Relaxed structures from a DFT study of a Si dangling bond (backed by three C) near the interface of SiO2 on the polar faces of 4H-SiC (model 2)

They can include metastable forms and reference structures, such as a clean host or a free molecule. Learned potentials proposed many of the starting structures, and made any amorphous part.

A periodic cell (C182H15O124Si238, charge -1), relaxed in HSE06:
559
Lattice="10.6704 11.089 0 -11.524 11.089 0 -0.5752 0.4311 25.8088" pbc="T T T"
C -2.281 4.261 0.745
C 2.791 5.805 0.734
C -4.026 10.175 0.674
C 7.072 10.176 0.675
C -6.979 10.984 0.691
C 4.119 10.985 0.693
C -9.938 11.713 0.692
C 1.159 11.713 0.692
C -1.845 12.408 0.67
C 9.253 12.408 0.671
C -7.838 13.962 0.716
C 3.259 13.961 0.716
C -2.707 15.35 0.745
C -5.706 16.162 0.709
C 5.391 16.162 0.709
C 2.364 16.894 0.734
C 0.7 3.565 0.819
C -0.188 6.51 0.787
C -3.141 7.255 0.784
C -6.136 7.997 0.769
C 4.961 7.998 0.769
C 1.959 8.74 0.788
C -0.998 9.476 0.788
C -4.841 13.155 0.781
C 6.257 13.155 0.782
C 0.273 14.653 0.819
C -0.614 17.599 0.787
C -3.568 18.344 0.784
C 1.532 19.829 0.786
C -1.425 20.565 0.788
Si -7.418 9.232 1.323
Si 3.68 9.232 1.325
Si -2.293 10.697 1.307
Si 8.805 10.698 1.307
Si -8.258 12.226 1.349
Si 2.839 12.226 1.35
Si -6.124 14.406 1.333
Si 4.973 14.406 1.333
Si 0.281 1.827 1.357
Si 2.401 4.077 1.393
Si -0.592 4.782 1.415
Si -3.552 5.526 1.356
Si 4.51 6.291 1.358
Si 1.524 7.027 1.395
Si -1.446 7.758 1.389
Si -4.436 8.465 1.378
Si 6.662 8.465 1.378
Si -10.391 9.992 1.353
Si 0.706 9.992 1.354
Si -5.272 11.442 1.359
Si 5.825 11.442 1.361
Si -0.146 12.916 1.356
Si -3.131 13.632 1.357
Si 7.966 13.632 1.358
Si 1.974 15.166 1.392
Si -1.019 15.871 1.415
Si -3.979 16.615 1.355
Si 4.083 17.38 1.358
Si 1.097 18.116 1.395
Si -1.872 18.847 1.389
C 0.271 1.832 3.247
C -3.571 5.526 3.249
C 4.527 6.275 3.248
C -7.415 9.25 3.227
C 3.683 9.25 3.228
C 0.697 9.99 3.246
C -2.309 10.707 3.215
C 8.788 10.708 3.215
C -5.278 11.441 3.245
C 5.819 11.441 3.246
C -8.26 12.203 3.239
C 2.837 12.203 3.24
C -0.156 12.921 3.247
C -3.135 13.654 3.246
C 7.962 13.654 3.247
C -6.127 14.418 3.229
C 4.97 14.418 3.23
C -3.997 16.615 3.248
C 4.1 17.363 3.248
C 0.27 21.079 3.245
C 2.404 4.064 3.27
C -0.588 4.793 3.287
C 1.544 7.02 3.273
C -1.439 7.754 3.272
C -4.428 8.488 3.262
C 6.67 8.488 3.262
C 1.977 15.152 3.27
C -1.015 15.882 3.287
C 1.117 18.109 3.272
C -1.866 18.843 3.271
Si 0.696 3.558 3.893
Si -2.296 4.29 3.886
Si 2.826 5.786 3.89
Si -0.16 6.524 3.897
Si -3.146 7.255 3.88
Si -6.142 8.005 3.865
Si 4.956 8.005 3.866
Si 1.974 8.755 3.87
Si -1.013 9.487 3.864
Si -4.001 10.213 3.871
Si 7.096 10.213 3.872
Si -6.987 10.963 3.869
Si 4.11 10.963 3.87
Si -9.969 11.702 3.879
Si 1.128 11.702 3.879
Si -1.864 12.424 3.867
Si 9.234 12.424 3.869
Si -4.85 13.175 3.862
Si 6.248 13.175 3.863
Si -7.832 13.924 3.879
Si 3.265 13.925 3.879
Si 0.269 14.648 3.892
Si -2.723 15.379 3.885
Si -5.709 16.134 3.871
Si 5.388 16.134 3.872
Si 2.399 16.876 3.89
Si -0.587 17.614 3.896
Si -3.572 18.344 3.88
Si 1.547 19.845 3.87
Si -1.439 20.576 3.864
C -6.143 7.999 5.746
C 4.954 8 5.747
C -1.008 9.487 5.748
C -3.997 10.223 5.748
C 7.1 10.223 5.749
C -4.857 13.181 5.747
C 6.241 13.182 5.748
C -1.434 20.576 5.747
C 0.698 3.562 5.775
C -2.295 4.293 5.765
C 2.826 5.779 5.766
C -0.152 6.521 5.771
C -3.143 7.252 5.758
C 1.973 8.749 5.753
C -6.991 10.966 5.751
C 4.106 10.966 5.753
C -9.971 11.704 5.763
C 1.126 11.704 5.765
C -1.859 12.434 5.751
C 9.239 12.434 5.751
C -7.837 13.918 5.765
C 3.26 13.918 5.766
C 0.271 14.651 5.775
C -2.722 15.382 5.764
C -5.71 16.129 5.754
C 5.387 16.128 5.755
C 2.4 16.868 5.766
C -0.579 17.61 5.77
C -3.57 18.341 5.757
C 1.546 19.838 5.752
Si -0.155 0.117 6.397
Si 1.98 2.334 6.409
Si -1.009 3.066 6.405
Si 4.109 4.554 6.404
Si 1.124 5.287 6.412
Si -1.856 6.015 6.387
Si -4.858 6.763 6.376
Si 6.24 6.763 6.375
Si 3.242 7.506 6.379
Si 0.268 8.25 6.392
Si -2.713 8.987 6.369
Si 8.385 8.987 6.37
Si -5.713 9.727 6.369
Si 5.386 9.727 6.369
Si -8.696 10.47 6.397
Si 2.403 10.469 6.396
Si -0.583 11.206 6.395
Si -3.57 11.957 6.373
Si 7.53 11.957 6.375
Si -6.558 12.686 6.397
Si 4.541 12.687 6.397
Si 1.554 13.424 6.407
Si -1.437 14.156 6.402
Si -4.431 14.902 6.399
Si 6.668 14.902 6.4
Si 3.683 15.644 6.404
Si 0.697 16.378 6.41
Si -2.283 17.105 6.386
Si 2.815 18.596 6.379
Si -0.159 19.34 6.393
C -2.712 8.986 8.246
C -5.712 9.723 8.245
C 5.385 9.724 8.248
C -3.138 20.075 8.244
C -1.006 3.069 8.299
C -4.002 3.818 8.296
C 1.127 5.286 8.306
C -1.842 6.006 8.262
C -4.856 6.76 8.256
C 3.229 7.5 8.254
C 0.267 8.247 8.285
C -8.698 10.47 8.285
C 2.4 10.469 8.288
C -11.682 11.206 8.287
C -0.587 11.205 8.29
C -3.566 11.972 8.251
C 7.533 11.972 8.251
C -6.556 12.688 8.291
C 4.543 12.688 8.292
C -9.544 13.423 8.299
C 1.553 13.424 8.301
C -1.434 14.159 8.296
C -4.43 14.907 8.295
C -7.417 15.646 8.296
C 3.681 15.645 8.298
C 0.7 16.376 8.305
C -2.269 17.096 8.261
C -5.282 17.849 8.256
C 2.802 18.589 8.252
C -0.16 19.337 8.284
Si -3.122 7.238 8.833
Si -6.166 7.986 8.84
Si 4.933 7.985 8.84
Si -3.995 10.244 8.824
Si 7.107 10.245 8.825
Si -3.548 18.33 8.833
Si -1.434 1.349 8.928
Si 0.701 3.561 8.942
Si -2.288 4.297 8.926
Si -5.285 5.049 8.925
Si 2.827 5.786 8.936
Si -0.151 6.52 8.925
Si -9.124 8.744 8.913
Si 1.973 8.74 8.908
Si -1.016 9.475 8.905
Si -6.985 10.954 8.903
Si 4.116 10.955 8.9
Si -9.979 11.7 8.931
Si 1.118 11.7 8.922
Si -1.867 12.44 8.919
Si -4.85 13.182 8.922
Si 6.253 13.183 8.923
Si -7.839 13.92 8.93
Si 3.262 13.92 8.927
Si 0.271 14.655 8.933
Si -2.718 15.389 8.923
Si -5.714 16.138 8.925
Si 2.401 16.879 8.934
Si -0.578 17.614 8.924
Si -1.44 20.568 8.91
C -3.114 7.23 10.674
C -6.175 7.972 10.687
C 4.922 7.973 10.687
C -3.989 10.252 10.663
C 7.11 10.252 10.664
C -3.539 18.32 10.674
C -1.435 1.345 10.819
C 0.699 3.566 10.829
C -2.294 4.301 10.819
C -5.289 5.045 10.826
C 2.827 5.795 10.84
C -0.15 6.526 10.823
C -9.114 8.748 10.793
C 1.981 8.746 10.794
C -1.015 9.471 10.794
C -6.978 10.949 10.779
C 4.122 10.952 10.784
C -9.983 11.702 10.81
C 1.113 11.703 10.812
C -1.868 12.436 10.816
C -4.843 13.178 10.82
C 6.259 13.179 10.82
C -7.839 13.924 10.81
C 3.261 13.92 10.815
C 0.268 14.659 10.824
C -2.723 15.391 10.816
C -5.717 16.135 10.825
C 2.399 16.883 10.838
C -0.577 17.618 10.82
C -1.44 20.564 10.793
Si -4.429 8.487 11.096
Si 6.672 8.488 11.096
Si -3.575 5.559 11.415
Si -1.46 7.742 11.419
Si -7.394 9.218 11.403
Si 3.707 9.214 11.401
Si 0.699 9.966 11.429
Si -2.316 10.696 11.399
Si 8.79 10.697 11.402
Si -5.262 11.431 11.402
Si 5.847 11.432 11.399
Si -8.27 12.184 11.433
Si 2.834 12.184 11.415
Si -1.02 15.895 11.449
Si -4.004 16.652 11.413
Si -1.884 18.841 11.421
Si 0.271 1.841 11.502
Si -2.699 2.573 11.484
Si 2.404 4.06 11.47
Si -0.586 4.796 11.456
Si -6.563 6.291 11.468
Si 4.535 6.289 11.469
Si 1.555 7.042 11.475
Si -10.394 9.977 11.457
Si -0.169 12.942 11.464
Si -3.139 13.667 11.479
Si -6.134 14.397 11.469
Si 4.972 14.399 11.467
Si 1.978 15.155 11.465
Si 1.128 18.139 11.476
C -4.434 8.478 12.818
C 6.666 8.478 12.818
C -0.603 4.821 13.342
C -3.594 5.597 13.308
C -1.496 7.746 13.348
C -7.346 9.21 13.302
C 3.756 9.208 13.303
C -10.393 9.958 13.325
C 0.702 9.964 13.322
C -2.335 10.661 13.293
C 8.767 10.662 13.295
C -5.225 11.398 13.307
C 5.874 11.401 13.303
C -8.242 12.177 13.281
C 2.844 12.169 13.294
C -1.033 15.907 13.336
C -4.02 16.687 13.307
C -1.922 18.834 13.349
C 0.245 1.861 13.4
C -2.698 2.581 13.419
C 2.409 4.067 13.368
C -6.553 6.302 13.448
C 4.545 6.303 13.447
C 1.552 7.084 13.392
C -0.185 12.951 13.385
C -3.125 13.669 13.416
C -6.118 14.382 13.386
C 4.975 14.376 13.387
C 1.982 15.154 13.363
C 1.127 18.165 13.39
Si -3.327 7.43 13.834
Si -4.059 9.973 13.815
Si 7.055 9.972 13.814
Si 4.166 10.941 13.833
Si -6.953 10.958 13.831
Si -3.745 18.519 13.832
Si -5.261 5.042 13.95
Si -5.902 8.074 13.854
Si 5.207 8.066 13.855
Si -1.027 9.457 13.869
Si 1.117 11.701 13.904
Si -7.854 13.863 13.945
Si 3.245 13.881 13.947
Si -5.687 16.129 13.949
Si -0.608 17.64 13.947
Si -1.431 20.551 13.87
Si 0.676 3.589 13.995
Si -2.319 4.369 13.958
Si 2.797 5.805 14.027
Si -0.182 6.546 13.951
Si -9.06 8.833 14.005
Si 2.052 8.826 14.004
Si -1.88 12.351 13.993
Si 9.239 12.355 14
Si -4.83 13.109 13.976
Si 6.278 13.111 13.976
Si 0.249 14.698 13.986
Si -2.751 15.46 13.957
Si 2.369 16.902 14.025
Si -9.96 11.695 14.174
C -4.42 8.503 15.127
C 6.682 8.503 15.127
H 1.09 11.698 15.371
O -1.12 9.442 15.503
O -6.861 10.882 15.461
O 4.261 10.881 15.462
O -1.564 20.519 15.503
O 0.68 3.89 15.636
O -2.488 4.538 15.598
O -5.09 5.046 15.585
O -0.056 6.432 15.588
O 2.241 9.217 15.641
O -1.805 12.004 15.623
O 9.261 12.004 15.633
O -4.758 12.971 15.606
O 6.329 12.975 15.607
O 3.162 13.745 15.572
O -7.896 13.771 15.576
O 0.254 14.963 15.628
O -2.914 15.618 15.597
O -5.511 16.148 15.585
O -0.485 17.505 15.584
O 2.497 5.77 15.668
O -8.846 9.146 15.652
O 2.071 16.839 15.667
Si 1.005 5.377 16.247
H -4.405 8.517 16.21
H 6.701 8.516 16.211
Si 0.577 16.457 16.244
Si -3.785 4.832 16.527
Si -7.959 10.262 16.474
Si 3.189 10.253 16.492
Si -1.506 10.641 16.488
Si 9.609 10.644 16.482
Si -4.212 15.917 16.528
Si -7.966 13.095 17.03
Si 3.15 13.102 17.043
O 2.508 11.593 17.144
O -8.602 11.594 17.177
Si -4.952 13.209 17.19
Si 6.167 13.211 17.192
O -2.769 10.229 17.437
O 8.338 10.229 17.436
O -3.583 6.082 17.509
O -0.257 10.823 17.492
O -4.5 14.709 17.534
O 6.608 14.712 17.537
O -3.996 17.161 17.516
O -0.68 21.894 17.503
O -7.078 9.532 17.626
O 4.054 9.525 17.638
O -6.47 12.98 17.622
O 4.642 12.984 17.623
O 0.834 5.498 17.847
O 0.403 16.564 17.844
O 2.355 14.146 17.993
O -8.752 14.15 17.982
O -4.024 12.327 18.141
O 7.086 12.329 18.146
O -5.294 7.739 18.467
O 5.798 7.707 18.481
Si -3.181 11.12 18.736
Si 7.931 11.115 18.734
Si -6.606 8.599 18.824
Si 4.504 8.583 18.846
O 0.741 1.823 18.907
Si -4.195 6.644 18.886
O 0.322 12.913 18.899
Si -4.61 17.715 18.894
Si -11.361 11.454 18.967
Si -0.271 11.46 18.965
O -7.794 7.554 19.077
O 3.289 7.571 19.089
Si -9.582 13.858 19.331
Si 1.517 13.859 19.342
Si 0.565 5.41 19.441
Si 0.137 16.498 19.44
O -1.807 11.567 19.459
O 9.297 11.558 19.471
O -2.985 7.428 19.586
O -3.411 18.516 19.591
O -4.764 5.506 19.922
O -0.966 5.756 19.872
O -0.505 8.341 19.939
O -4.039 10.411 19.894
O 7.059 10.411 19.888
O -5.171 16.576 19.931
O -1.392 16.845 19.873
O -0.931 19.431 19.942
O 1.128 4.004 19.954
O -10.445 10.637 20.027
O 0.644 10.636 20.018
O 0.7 15.092 19.962
O -6.341 9.374 20.229
O 4.769 9.365 20.242
O 3.798 5.27 20.31
O 1.422 6.446 20.334
Si -1.587 7.193 20.314
O 3.359 16.348 20.32
O 0.997 17.539 20.321
Si -2.011 18.284 20.318
Si 2.998 6.665 20.375
O -6.195 11.922 20.397
O 4.897 11.915 20.393
O -8.587 13.212 20.422
O 2.51 13.207 20.428
Si 2.574 17.753 20.368
Si -5.397 10.574 20.749
Si 5.708 10.576 20.751
Si 0.175 9.421 20.942
Si -6.291 15.942 20.923
Si 4.802 15.944 20.921
Si -0.251 20.512 20.946
Si -7.17 12.962 21.135
Si 3.931 12.961 21.138
O -6.306 14.339 21.117
O 4.795 14.338 21.11
O -7.615 7.413 21.712
O 3.481 7.411 21.72
O 1.38 8.864 21.84
O 0.946 19.944 21.849
O -1.919 7.419 21.893
O -2.343 18.507 21.896
O -0.984 9.874 21.983
O -1.411 20.964 21.987
O -5.058 10.602 22.341
O 6.042 10.612 22.342
O -5.719 5.44 22.432
O -6.147 16.532 22.433
O -7.54 12.306 22.577
O 3.562 12.306 22.58
Si -8.41 8.426 22.665
Si 2.686 8.428 22.667
Si -1.765 8.742 22.82
Si -2.191 19.832 22.822
O -7.573 9.733 23.097
O 3.526 9.732 23.102
O -3.11 9.366 23.414
O 7.985 9.366 23.412
Si -4.098 10.625 23.641
Si 7.001 10.627 23.643
Si -8.009 11.192 23.639
Si 3.09 11.192 23.642
O -3.365 12.063 23.779
O 7.733 12.065 23.782
O -9.621 11.076 23.882
O 1.478 11.076 23.882
Si -6.025 15.805 23.863
Si 5.073 15.804 23.863
O -4.086 4.202 23.98
O 2.43 7.637 24.05
O -4.512 15.292 23.979
O 2.016 18.723 24.049
O -0.418 1.162 24.103
O 2.699 4.945 24.084
O -0.884 8.294 24.1
O -0.845 12.249 24.103
O -6.947 14.474 24.061
O 4.15 14.473 24.061
O 2.272 16.032 24.084
O -1.313 19.385 24.105
O -1.753 3.368 24.22
O -2.138 6.004 24.232
O -9.628 13.594 24.152
O 1.469 13.592 24.152
O -2.181 14.454 24.218
O -2.561 17.091 24.232
O 0.445 6.023 24.257
O 0.022 17.118 24.255
Si -1.816 1.798 24.614
Si -10.432 12.261 24.644
Si 0.665 12.259 24.645
Si -2.244 12.884 24.612
Si -2.714 4.578 24.714
Si 1.986 6.234 24.708
Si -8.454 14.568 24.68
Si 2.643 14.567 24.681
Si -3.14 15.666 24.713
Si 1.563 17.323 24.708
Si -0.847 6.826 24.769
Si -1.273 17.915 24.77
O -5.876 5.77 25.079
O -4.843 10.378 25.059
O 6.254 10.38 25.06
O -7.382 11.625 25.071
O 3.715 11.626 25.073
O -6.303 16.86 25.079
H 0.121 4.019 25.534
H -3.734 7.71 25.498
H -6.679 8.416 25.484
H 4.418 8.417 25.484
H 1.351 9.157 25.504
H -1.545 9.856 25.507
H -5.422 13.538 25.497
H 5.675 13.538 25.498
H -0.306 15.108 25.534
H -4.161 18.8 25.497
H 0.924 20.246 25.503
H -1.972 20.946 25.507
